Relaxed structures from a DFT study of a vacancy of S in free-standing monolayer 1T-PtS2

They can include metastable forms and reference structures, such as a clean host or a free molecule. Learned potentials proposed many of the starting structures, and made any amorphous part.

A slab (Pt25S49, charge -2), relaxed in r2SCAN+rVV10:
74
Lattice="17.6178 0 0 -8.8089 15.2574 0 0 0 18" pbc="T T F"
S 8.808 12.769 7.573
S -5.3 13.235 7.84
S 5.297 13.234 7.839
S 5.275 1.049 7.877
S 8.808 1.047 7.896
S 12.34 1.049 7.877
S 1.706 1.064 7.88
S 15.909 1.063 7.879
S -0.001 4.092 7.877
S 3.581 4.125 7.856
S 7.061 4.073 7.929
S 10.556 4.073 7.929
S 14.037 4.123 7.859
S -1.774 7.137 7.878
S 1.772 7.137 7.877
S 5.295 7.12 7.911
S 8.809 7.094 7.919
S 12.322 7.12 7.913
S 7.042 10.13 7.865
S 10.574 10.13 7.866
S -3.543 10.174 7.88
S -0.001 10.191 7.858
S 3.541 10.174 7.88
S -1.767 13.249 7.855
S 1.764 13.249 7.855
Pt 3.482 0.018 9.083
Pt 7.033 0.017 9.118
Pt 10.582 0.016 9.118
Pt 14.133 0.017 9.083
Pt -0.002 0.145 9.144
Pt -1.704 3.08 9.073
Pt 1.703 3.082 9.074
Pt 5.251 3.061 9.146
Pt 12.365 3.06 9.147
Pt -3.512 6.108 9.144
Pt -0.001 6.127 9.112
Pt 3.511 6.109 9.143
Pt 8.808 9.149 9.127
Pt -5.285 9.163 9.15
Pt -1.764 9.175 9.116
Pt 1.762 9.175 9.115
Pt 5.283 9.163 9.148
Pt -3.539 12.228 9.097
Pt -0.001 12.228 9.1
Pt 3.536 12.228 9.097
Pt 7.063 12.194 9.053
Pt 10.552 12.195 9.053
Pt 8.808 3.054 9.177
Pt 7.041 6.102 9.172
Pt 10.576 6.102 9.173
S 3.443 2.041 10.341
S 14.173 2.04 10.342
S -1.764 11.216 10.348
S 1.761 11.216 10.348
S 8.808 11.201 10.318
S -7.12 14.261 10.262
S -3.547 14.253 10.34
S 3.544 14.253 10.34
S 7.116 14.26 10.262
S 7.022 2.027 10.397
S 10.594 2.026 10.398
S -1.729 5.087 10.363
S 1.729 5.088 10.362
S 5.259 5.091 10.404
S 8.808 5.088 10.427
S 12.357 5.09 10.406
S -3.485 8.143 10.4
S 3.483 8.144 10.399
S -0.001 8.173 10.365
S 7.041 8.154 10.395
S 10.575 8.153 10.396
S -5.287 11.234 10.37
S 5.284 11.234 10.369
S -0.001 14.251 10.355

A slab (Pt25S49, charge -2, net moment 2 μB), relaxed in r2SCAN+rVV10:
74
Lattice="17.6178 0 0 -8.8089 15.2574 0 0 0 18" pbc="T T F"
S 3.686 4.159 7.683
S 13.936 4.16 7.681
S 8.812 13.036 7.68
S 1.731 1.036 7.797
S 5.288 1.029 7.78
S 8.812 1.035 7.797
S 12.336 1.029 7.779
S 15.894 1.035 7.796
S 0.003 4.027 7.797
S 7.074 4.078 7.814
S 10.549 4.079 7.813
S -1.769 7.112 7.779
S 1.775 7.112 7.78
S 5.31 7.134 7.814
S 8.812 7.119 7.83
S 12.314 7.135 7.813
S 7.048 10.144 7.813
S 10.577 10.144 7.813
S -3.537 10.161 7.797
S 0.003 10.166 7.77
S 3.543 10.161 7.796
S -5.293 13.217 7.78
S -1.762 13.224 7.77
S 1.768 13.224 7.769
S 5.299 13.216 7.779
Pt 0.003 0.049 9.001
Pt 3.509 0.009 9.009
Pt 7.044 0.001 9.025
Pt 10.58 0.001 9.024
Pt 14.114 0.009 9.007
Pt -1.717 3.025 9
Pt 1.722 3.025 9.003
Pt 5.28 3.055 9.03
Pt 12.344 3.055 9.029
Pt 0.003 6.081 9.009
Pt 3.526 6.091 9.03
Pt 14.097 6.092 9.029
Pt -1.758 9.147 9.024
Pt 1.764 9.147 9.024
Pt -3.525 12.209 9.024
Pt 0.003 12.205 9.014
Pt 3.532 12.209 9.024
Pt 7.059 12.21 9.028
Pt 10.565 12.21 9.029
Pt 8.812 3.048 9.07
Pt 7.049 6.101 9.07
Pt 10.574 6.102 9.07
Pt -5.28 9.155 9.07
Pt 5.286 9.154 9.069
Pt 8.812 9.154 9.069
S 3.485 2.043 10.236
S 14.139 2.043 10.234
S -1.747 5.042 10.234
S 1.753 5.043 10.236
S -7.075 14.27 10.235
S 7.08 14.27 10.234
S 7.03 2.012 10.301
S 10.594 2.011 10.301
S 5.275 5.077 10.289
S 8.812 5.077 10.32
S 12.349 5.077 10.288
S -3.492 8.129 10.301
S 0.003 8.134 10.264
S 3.498 8.13 10.301
S 7.044 8.14 10.319
S 10.58 8.14 10.319
S -5.274 11.216 10.301
S -1.754 11.19 10.264
S 1.76 11.19 10.264
S 5.28 11.216 10.3
S 8.812 11.203 10.288
S -3.522 14.24 10.264
S 0.003 14.233 10.264
S 3.528 14.24 10.263

A slab (Pt25S49, charge -2, net moment 2 μB), relaxed in HSE06:
74
Lattice="17.6268 0 0 -8.8134 15.2653 0 0 0 18" pbc="T T F"
S 3.695 4.169 7.695
S 13.932 4.169 7.695
S 8.813 13.035 7.695
S 1.732 1.035 7.807
S 5.291 1.033 7.794
S 8.813 1.04 7.812
S 12.336 1.033 7.793
S 15.894 1.035 7.807
S 0 4.036 7.807
S 7.079 4.085 7.836
S 10.548 4.085 7.836
S -1.777 7.118 7.793
S 1.777 7.119 7.793
S 5.314 7.141 7.836
S 12.313 7.141 7.836
S 7.049 10.146 7.836
S 10.578 10.146 7.837
S -3.544 10.166 7.812
S 0 10.172 7.781
S 3.544 10.166 7.812
S -5.3 13.22 7.794
S -1.767 13.233 7.781
S 1.767 13.233 7.781
S 5.3 13.22 7.793
S 8.813 7.124 7.856
Pt 0 0.043 8.989
Pt 3.509 0.01 9
Pt 7.045 0.002 9.018
Pt 10.581 0.002 9.018
Pt 14.118 0.01 9
Pt -1.726 3.032 8.989
Pt 1.726 3.032 8.99
Pt 5.284 3.059 9.026
Pt 12.342 3.059 9.026
Pt 0 6.087 9
Pt 3.529 6.1 9.026
Pt 14.098 6.1 9.026
Pt -1.762 9.154 9.018
Pt 1.761 9.154 9.018
Pt -3.53 12.216 9.018
Pt 0 12.212 9.004
Pt 3.529 12.216 9.018
Pt 7.058 12.212 9.026
Pt 10.569 12.213 9.026
Pt 8.813 3.051 9.071
Pt 7.051 6.107 9.074
Pt 10.575 6.107 9.074
Pt -5.286 9.161 9.071
Pt 5.286 9.161 9.071
Pt 8.813 9.159 9.075
S 3.491 2.044 10.207
S 14.136 2.044 10.206
S -1.753 5.054 10.206
S 1.752 5.054 10.207
S 0 8.141 10.236
S -1.756 11.199 10.236
S 1.756 11.199 10.236
S -3.525 14.248 10.236
S 0 14.24 10.236
S 3.525 14.248 10.236
S -7.076 14.274 10.206
S 7.075 14.273 10.206
S 7.035 2.01 10.279
S 10.592 2.01 10.278
S 5.274 5.08 10.268
S 8.813 5.08 10.305
S 12.353 5.08 10.268
S -3.496 8.141 10.278
S 3.495 8.141 10.279
S 7.043 8.146 10.305
S 10.584 8.146 10.305
S -5.274 11.221 10.279
S 5.273 11.221 10.279
S 8.813 11.211 10.268

A slab (Pt25S49, charge -2), relaxed in HSE06:
74
Lattice="17.6268 0 0 -8.8134 15.2653 0 0 0 18" pbc="T T F"
S 8.813 12.722 7.572
S 5.281 1.047 7.908
S 8.813 1.045 7.928
S 12.346 1.047 7.909
S 1.709 1.065 7.907
S 15.917 1.065 7.909
S 0 4.1 7.902
S 3.584 4.117 7.893
S 14.044 4.116 7.895
S -1.778 7.136 7.904
S 1.778 7.136 7.904
S 5.302 7.113 7.948
S 12.325 7.112 7.947
S 7.041 10.113 7.896
S 10.585 10.112 7.895
S -3.545 10.168 7.902
S 0 10.189 7.878
S 3.546 10.169 7.903
S -5.301 13.231 7.858
S 5.301 13.231 7.86
S -1.767 13.252 7.875
S 1.767 13.252 7.876
S 7.063 4.066 7.971
S 10.564 4.066 7.971
S 8.813 7.079 7.957
Pt 7.067 12.181 9.048
Pt 10.559 12.18 9.047
Pt 3.481 0.009 9.085
Pt 7.037 0.009 9.125
Pt 10.59 0.009 9.125
Pt 14.145 0.01 9.086
Pt 0 0.125 9.142
Pt -1.701 3.087 9.083
Pt 1.701 3.087 9.081
Pt 0 6.13 9.119
Pt 8.813 9.139 9.137
Pt -1.764 9.175 9.119
Pt 1.764 9.175 9.119
Pt -3.539 12.226 9.096
Pt 0 12.228 9.099
Pt 3.539 12.226 9.097
Pt 8.813 3.046 9.196
Pt 5.253 3.053 9.164
Pt 12.373 3.053 9.165
Pt -3.514 6.107 9.156
Pt 3.514 6.108 9.156
Pt 7.045 6.095 9.193
Pt 10.582 6.095 9.193
Pt -5.286 9.157 9.158
Pt 5.286 9.157 9.159
S -7.119 14.244 10.234
S 7.118 14.245 10.235
S 3.443 2.029 10.331
S 14.183 2.029 10.332
S 0 8.176 10.349
S -1.762 11.218 10.327
S 1.762 11.218 10.328
S 8.814 11.196 10.293
S -3.549 14.249 10.32
S -0.001 14.248 10.337
S 3.549 14.249 10.321
S 7.026 2.015 10.392
S 10.6 2.015 10.392
S -1.727 5.096 10.353
S 1.727 5.095 10.352
S 5.259 5.086 10.403
S 8.813 5.08 10.428
S 12.368 5.086 10.403
S -3.485 8.148 10.386
S 3.486 8.148 10.387
S 7.045 8.15 10.391
S 10.582 8.15 10.39
S -5.279 11.227 10.353
S 5.279 11.227 10.354

A slab (Pt25S49, charge -2), relaxed in HSE06:
74
Lattice="17.6268 0 0 -8.8134 15.2653 0 0 0 18" pbc="T T F"
S 8.813 12.792 7.608
S 3.638 4.147 7.839
S 13.989 4.146 7.838
S 5.288 1.042 7.885
S 8.813 1.042 7.896
S 12.338 1.042 7.883
S 1.723 1.057 7.916
S 15.904 1.057 7.916
S 0 4.061 7.918
S 7.069 4.08 7.928
S 10.558 4.08 7.928
S -1.774 7.123 7.899
S 1.774 7.123 7.899
S 5.304 7.129 7.927
S 8.814 7.104 7.929
S 12.323 7.129 7.926
S 7.039 10.127 7.895
S 10.588 10.127 7.895
S -3.542 10.166 7.895
S 0 10.178 7.869
S 3.542 10.166 7.895
S -5.299 13.229 7.861
S -1.766 13.243 7.862
S 1.765 13.243 7.861
S 5.298 13.229 7.859
Pt 3.499 0.007 9.084
Pt 7.043 0.006 9.103
Pt 10.583 0.006 9.102
Pt 14.128 0.007 9.082
Pt 0 0.105 9.13
Pt -1.745 3.063 9.09
Pt 1.747 3.064 9.09
Pt 5.28 3.06 9.127
Pt 12.347 3.06 9.126
Pt -3.526 6.109 9.134
Pt 0 6.106 9.117
Pt 3.527 6.11 9.135
Pt -1.762 9.164 9.111
Pt 1.762 9.164 9.111
Pt 8.813 9.151 9.129
Pt -3.534 12.221 9.092
Pt 0 12.22 9.087
Pt 3.533 12.221 9.09
Pt 7.063 12.193 9.059
Pt 10.563 12.193 9.06
Pt 8.813 3.051 9.156
Pt 7.05 6.105 9.161
Pt 10.577 6.105 9.161
Pt -5.285 9.16 9.151
Pt 5.285 9.16 9.151
S -7.103 14.253 10.246
S 7.102 14.252 10.245
S 3.49 2.037 10.312
S 14.136 2.036 10.311
S -1.751 5.081 10.336
S 1.751 5.081 10.336
S 0 8.161 10.34
S -1.758 11.21 10.319
S 1.758 11.21 10.319
S 8.813 11.204 10.301
S -3.531 14.246 10.314
S 0 14.245 10.32
S 3.531 14.246 10.312
S 7.037 2.016 10.363
S 10.591 2.016 10.362
S 5.277 5.088 10.373
S 8.814 5.082 10.392
S 12.35 5.087 10.372
S -3.49 8.146 10.377
S 3.489 8.146 10.377
S 10.579 8.15 10.377
S 7.047 8.15 10.377
S -5.274 11.225 10.353
S 5.273 11.225 10.352

A slab (Pt25S49, charge -2), relaxed in HSE06:
74
Lattice="17.6268 0 0 -8.8134 15.2653 0 0 0 18" pbc="T T F"
S 13.79 4.267 7.619
S 8.828 12.865 7.621
S 12.353 1.042 7.828
S -1.767 7.131 7.826
S 0.018 10.182 7.829
S -5.284 13.223 7.827
S -1.75 13.244 7.829
S 1.784 13.242 7.826
S 5.316 13.23 7.828
S 1.772 1.037 7.854
S 5.3 1.04 7.866
S 8.816 1.043 7.868
S 15.953 1.069 7.872
S 0.022 4.068 7.853
S 3.508 4.06 7.92
S 7.033 4.072 7.922
S 10.523 4.077 7.877
S 1.788 7.123 7.865
S 5.28 7.108 7.922
S 8.778 7.104 7.902
S 12.296 7.144 7.857
S 7.03 10.128 7.877
S 10.572 10.13 7.858
S -3.541 10.168 7.85
S 3.549 10.167 7.868
Pt 14.155 0.031 9.026
Pt 1.738 3.039 9.041
Pt 12.347 3.079 9.038
Pt 14.082 6.119 9.034
Pt 7.077 12.207 9.039
Pt 10.578 12.189 9.035
Pt 7.057 0.001 9.08
Pt 10.601 0.012 9.06
Pt 0.057 0.093 9.064
Pt 5.261 3.042 9.134
Pt 8.807 3.049 9.131
Pt -1.652 3.055 9.065
Pt -0.011 6.107 9.056
Pt 3.502 6.088 9.133
Pt 10.565 6.106 9.104
Pt -5.288 9.159 9.102
Pt -1.758 9.163 9.056
Pt 1.767 9.164 9.079
Pt 5.281 9.156 9.13
Pt 8.807 9.15 9.104
Pt -3.52 12.215 9.057
Pt 0.015 12.221 9.052
Pt 3.549 12.228 9.06
Pt -5.292 15.256 9.057
Pt 7.035 6.097 9.153
S 14.165 2.088 10.202
S -1.777 5.075 10.227
S -7.069 14.242 10.229
S 7.127 14.277 10.203
S 3.472 1.995 10.323
S 7.026 2.008 10.347
S 10.6 2.02 10.32
S 1.7 5.063 10.322
S 12.354 5.095 10.277
S -3.485 8.147 10.319
S 3.49 8.134 10.347
S 10.584 8.146 10.329
S -0.008 8.155 10.29
S -5.263 11.227 10.319
S -1.747 11.204 10.278
S 1.77 11.211 10.286
S 5.286 11.223 10.32
S 8.826 11.205 10.278
S -3.518 14.234 10.291
S 0.018 14.246 10.286
S 3.555 14.265 10.265
S 5.262 5.073 10.381
S 8.815 5.082 10.361
S 7.045 8.146 10.361

A slab (Pt25S49, charge +2), relaxed in rev-vdW-DF2:
74
Lattice="17.756 0 0 -8.878 15.3771 0 0 0 18" pbc="T T F"
S 7.095 4.088 7.748
S 10.662 4.088 7.748
S 5.312 7.176 7.749
S 8.878 7.176 7.742
S 12.444 7.175 7.748
S 7.095 10.265 7.749
S 10.66 10.264 7.748
S 1.766 1.029 7.766
S 5.316 1.02 7.756
S 8.879 1.018 7.76
S 12.441 1.019 7.759
S 15.989 1.03 7.769
S -0.001 4.09 7.767
S 3.523 4.084 7.798
S 14.233 4.084 7.799
S -1.766 7.169 7.757
S 1.765 7.169 7.757
S -3.545 10.255 7.76
S 0 10.252 7.772
S 3.545 10.255 7.761
S -5.327 13.339 7.756
S -1.775 13.326 7.772
S 1.775 13.327 7.773
S 5.327 13.339 7.759
S 8.878 13.36 7.799
Pt 0 0.017 8.979
Pt 3.549 0.001 9.008
Pt 7.1 0.001 9.006
Pt 10.657 0.001 9.008
Pt 14.207 0.001 9.012
Pt -1.761 3.066 8.979
Pt 1.76 3.066 8.975
Pt 5.313 3.082 8.997
Pt 8.878 3.073 8.997
Pt 12.443 3.082 8.998
Pt 0 6.148 9.009
Pt 3.55 6.136 8.997
Pt 7.098 6.148 8.982
Pt 10.658 6.148 8.982
Pt 14.206 6.136 8.997
Pt -5.324 9.228 8.996
Pt -1.775 9.223 9.007
Pt 1.775 9.223 9.007
Pt 5.324 9.228 8.998
Pt 8.878 9.232 8.982
Pt -3.554 12.304 9.006
Pt 0 12.302 9.017
Pt 3.553 12.304 9.009
Pt 7.115 12.311 8.999
Pt 10.641 12.31 8.997
S 3.507 2.05 10.25
S 7.088 2.066 10.232
S 10.668 2.066 10.233
S 1.753 5.087 10.25
S 8.878 5.134 10.228
S -3.558 8.181 10.232
S 3.557 8.18 10.233
S 7.11 8.197 10.228
S 10.646 8.197 10.227
S -5.348 11.282 10.232
S 5.348 11.282 10.234
S 14.248 2.05 10.254
S -1.754 5.088 10.252
S 5.334 5.129 10.255
S 12.422 5.13 10.255
S 0 8.195 10.256
S -1.784 11.272 10.254
S 1.783 11.271 10.255
S 8.878 11.269 10.255
S -7.123 14.389 10.252
S -3.556 14.355 10.255
S 0 14.361 10.255
S 3.555 14.354 10.258
S 7.125 14.39 10.254

A slab (Pt25S49, charge +1, net moment 1 μB), relaxed in rev-vdW-DF2:
74
Lattice="17.756 0 0 -8.878 15.3771 0 0 0 18" pbc="T T F"
S 1.763 1.03 7.735
S 15.991 1.032 7.739
S -0.002 4.087 7.737
S 5.321 1.025 7.751
S 8.879 1.026 7.766
S 12.437 1.025 7.755
S 3.53 4.089 7.782
S 7.098 4.096 7.773
S 10.659 4.096 7.774
S 14.226 4.089 7.785
S -1.773 7.17 7.754
S 1.772 7.17 7.754
S 5.32 7.175 7.774
S 8.878 7.176 7.777
S 12.436 7.175 7.774
S -3.552 10.251 7.766
S 0 10.25 7.768
S 3.553 10.251 7.768
S 7.1 10.258 7.774
S 10.655 10.258 7.773
S -5.331 13.332 7.752
S -1.776 13.327 7.767
S 1.777 13.327 7.769
S 5.33 13.334 7.756
S 8.877 13.351 7.783
Pt 0 0.046 8.958
Pt 3.542 0.005 8.988
Pt 7.098 0.002 9.005
Pt 10.658 0.002 9.007
Pt 14.213 0.005 8.995
Pt -1.739 3.054 8.958
Pt 1.736 3.052 8.954
Pt 5.304 3.077 9.003
Pt 8.878 3.073 9.017
Pt 12.452 3.077 9.006
Pt -3.541 6.131 9.005
Pt 0 6.141 8.991
Pt 3.541 6.13 9.004
Pt 7.098 6.148 9.017
Pt 10.658 6.148 9.017
Pt -5.325 9.228 9.017
Pt -1.775 9.221 9.006
Pt 1.775 9.221 9.006
Pt 5.325 9.228 9.018
Pt 8.878 9.232 9.017
Pt -3.556 12.305 9.005
Pt 0 12.302 9.011
Pt 3.555 12.305 9.007
Pt 7.115 12.321 9.005
Pt 10.64 12.321 9.004
S 3.493 2.045 10.238
S 14.261 2.046 10.243
S 7.082 2.058 10.243
S 10.673 2.058 10.245
S -1.743 5.079 10.242
S 1.743 5.077 10.239
S -3.548 8.181 10.245
S 0 8.188 10.247
S 3.548 8.18 10.245
S -5.344 11.29 10.244
S 5.343 11.29 10.245
S -7.126 14.405 10.239
S -3.563 14.359 10.245
S 3.562 14.358 10.249
S 7.127 14.403 10.243
S 5.319 5.12 10.264
S 8.878 5.127 10.26
S 12.437 5.121 10.265
S 7.105 8.2 10.261
S 10.652 8.2 10.26
S -1.782 11.274 10.251
S 1.781 11.273 10.252
S 8.879 11.286 10.265
S -0.001 14.359 10.251

A slab (Pt25S49), relaxed in rev-vdW-DF2:
74
Lattice="17.756 0 0 -8.878 15.3771 0 0 0 18" pbc="T T F"
S 1.762 1.033 7.706
S 5.325 1.032 7.75
S 15.994 1.033 7.707
S 0 4.085 7.707
S 8.878 1.035 7.774
S 12.432 1.032 7.751
S 3.544 4.096 7.767
S 7.104 4.103 7.799
S 10.652 4.103 7.8
S 14.213 4.096 7.769
S -1.781 7.17 7.751
S 1.781 7.171 7.751
S 5.329 7.176 7.799
S 8.878 7.176 7.817
S 12.427 7.176 7.801
S -3.56 10.246 7.775
S 0 10.249 7.763
S 3.56 10.246 7.775
S 7.104 10.25 7.8
S 10.653 10.249 7.8
S -5.334 13.325 7.751
S -1.778 13.328 7.762
S 1.778 13.328 7.762
S 5.334 13.326 7.751
S 8.878 13.336 7.769
Pt 0 0.075 8.929
Pt -1.71 3.037 8.93
Pt 1.711 3.038 8.929
Pt 3.536 0.009 8.971
Pt 7.096 0.003 9.004
Pt 10.66 0.003 9.005
Pt 14.22 0.009 8.972
Pt 5.296 3.072 9.013
Pt 8.878 3.073 9.039
Pt 12.461 3.072 9.015
Pt -3.533 6.125 9.015
Pt 0 6.133 8.972
Pt 3.533 6.125 9.014
Pt -5.325 9.228 9.04
Pt -1.775 9.219 9.005
Pt 1.775 9.219 9.005
Pt 5.325 9.228 9.04
Pt -7.115 12.331 9.015
Pt -3.557 12.306 9.005
Pt 0 12.302 9.005
Pt 3.557 12.306 9.005
Pt 7.115 12.331 9.015
Pt 7.096 6.147 9.052
Pt 10.66 6.147 9.053
Pt 8.878 9.234 9.053
S 3.478 2.041 10.225
S 14.278 2.041 10.226
S -1.731 5.067 10.226
S 1.732 5.067 10.225
S 0 8.181 10.238
S -1.778 11.275 10.248
S 1.778 11.275 10.248
S -7.131 14.42 10.226
S -3.568 14.362 10.237
S 0 14.355 10.247
S 3.568 14.362 10.238
S 7.131 14.42 10.226
S 7.079 2.047 10.257
S 10.676 2.047 10.258
S 5.304 5.112 10.276
S 8.878 5.12 10.293
S 12.452 5.112 10.277
S -3.537 8.183 10.259
S 3.537 8.182 10.258
S 7.098 8.203 10.294
S 10.658 8.204 10.294
S -5.336 11.298 10.258
S 5.336 11.298 10.259
S 8.878 11.303 10.277

A slab (Pt25S49, charge -1, net moment 1 μB), relaxed in rev-vdW-DF2:
74
Lattice="17.756 0 0 -8.878 15.3771 0 0 0 18" pbc="T T F"
S 1.767 1.037 7.745
S 16.029 1.053 7.749
S 0.006 4.086 7.745
S 14.102 4.168 7.694
S 8.885 13.204 7.694
S 5.33 1.037 7.768
S 8.88 1.042 7.783
S 12.439 1.04 7.758
S 3.558 4.105 7.781
S 7.102 4.103 7.814
S 10.63 4.106 7.8
S -1.781 7.177 7.753
S 1.787 7.173 7.767
S 5.327 7.175 7.814
S 8.865 7.169 7.819
S 12.409 7.18 7.787
S -3.563 10.245 7.773
S 3.566 10.246 7.783
S 7.095 10.229 7.8
S 10.646 10.232 7.787
S 0.007 10.253 7.759
S -5.329 13.322 7.754
S -1.771 13.333 7.759
S 1.786 13.334 7.76
S 5.344 13.329 7.758
Pt 3.543 0.001 8.987
Pt 7.102 0.003 9.013
Pt 10.668 0.007 9.008
Pt 14.237 0.019 8.979
Pt 0.028 0.061 8.957
Pt 1.725 3.046 8.959
Pt -1.708 3.069 8.956
Pt 5.298 3.07 9.036
Pt 12.451 3.083 9.009
Pt -3.548 6.144 9.005
Pt -0.003 6.142 8.987
Pt 3.531 6.129 9.036
Pt -5.326 9.227 9.037
Pt -1.774 9.225 9.003
Pt 1.777 9.225 9.013
Pt -7.107 12.308 9.005
Pt -3.551 12.305 9.004
Pt 0.006 12.306 9.003
Pt 3.564 12.311 9.007
Pt 7.12 12.317 9.009
Pt 8.875 3.073 9.055
Pt 7.092 6.146 9.067
Pt 10.652 6.149 9.05
Pt 5.322 9.226 9.054
Pt 8.875 9.226 9.05
S 3.489 2.032 10.248
S 14.272 2.068 10.21
S -1.759 5.092 10.215
S 1.728 5.08 10.248
S -0.003 8.198 10.246
S -1.77 11.28 10.246
S 1.78 11.283 10.25
S -7.123 14.383 10.216
S -3.555 14.351 10.247
S 3.574 14.365 10.239
S 7.151 14.402 10.21
S 7.08 2.037 10.281
S 10.678 2.043 10.272
S 5.302 5.112 10.297
S 8.877 5.121 10.306
S 12.446 5.123 10.267
S -3.529 8.193 10.266
S 3.528 8.189 10.28
S 7.096 8.204 10.306
S 10.661 8.206 10.291
S -5.323 11.301 10.267
S 5.331 11.302 10.271
S 8.884 11.293 10.267
S 0.008 14.353 10.25

A slab (Pt25S49, charge -2, net moment 2 μB), relaxed in rev-vdW-DF2:
74
Lattice="17.756 0 0 -8.878 15.3771 0 0 0 18" pbc="T T F"
S 3.71 4.192 7.684
S 14.045 4.193 7.682
S 8.878 13.142 7.681
S 1.742 1.045 7.792
S 5.326 1.037 7.78
S 8.878 1.045 7.798
S 12.429 1.037 7.779
S 16.014 1.044 7.79
S 0 4.061 7.791
S 7.123 4.112 7.813
S 10.632 4.113 7.812
S -1.786 7.169 7.779
S 1.786 7.169 7.78
S 5.347 7.188 7.813
S 8.878 7.176 7.831
S 12.408 7.189 7.812
S -3.568 10.242 7.798
S 0 10.247 7.771
S 3.568 10.241 7.798
S 7.102 10.227 7.812
S 10.654 10.227 7.812
S -5.337 13.321 7.779
S -1.779 13.329 7.771
S 1.779 13.329 7.771
S 5.337 13.321 7.778
Pt 3.534 0.01 9.007
Pt 7.097 0.002 9.025
Pt 10.659 0.002 9.024
Pt 14.222 0.01 9.005
Pt 0 0.053 8.997
Pt -1.73 3.049 8.996
Pt 1.729 3.048 8.999
Pt 5.317 3.08 9.03
Pt 12.438 3.08 9.029
Pt 0 6.131 9.007
Pt 3.55 6.14 9.03
Pt 14.205 6.14 9.029
Pt -1.775 9.22 9.024
Pt 1.775 9.22 9.024
Pt -3.556 12.306 9.025
Pt 0 12.302 9.015
Pt 3.556 12.305 9.024
Pt 7.111 12.307 9.028
Pt 10.645 12.308 9.029
Pt 8.878 3.073 9.07
Pt 7.102 6.151 9.07
Pt 10.654 6.151 9.07
Pt -5.324 9.228 9.07
Pt 5.324 9.228 9.07
Pt 8.878 9.227 9.069
S 3.506 2.061 10.233
S 14.25 2.061 10.231
S -1.763 5.08 10.232
S 1.762 5.081 10.233
S -7.135 14.386 10.232
S 7.134 14.386 10.231
S 7.079 2.029 10.301
S 10.678 2.029 10.3
S 5.313 5.118 10.289
S 8.878 5.118 10.319
S 12.443 5.118 10.288
S -3.521 8.191 10.3
S 0 8.197 10.263
S 3.521 8.191 10.301
S 7.096 8.205 10.318
S 10.66 8.205 10.318
S -5.321 11.308 10.3
S -1.771 11.279 10.264
S 1.772 11.279 10.264
S 5.321 11.308 10.3
S 8.878 11.292 10.288
S 0 14.347 10.264
S -3.554 14.354 10.263
S 3.554 14.354 10.262
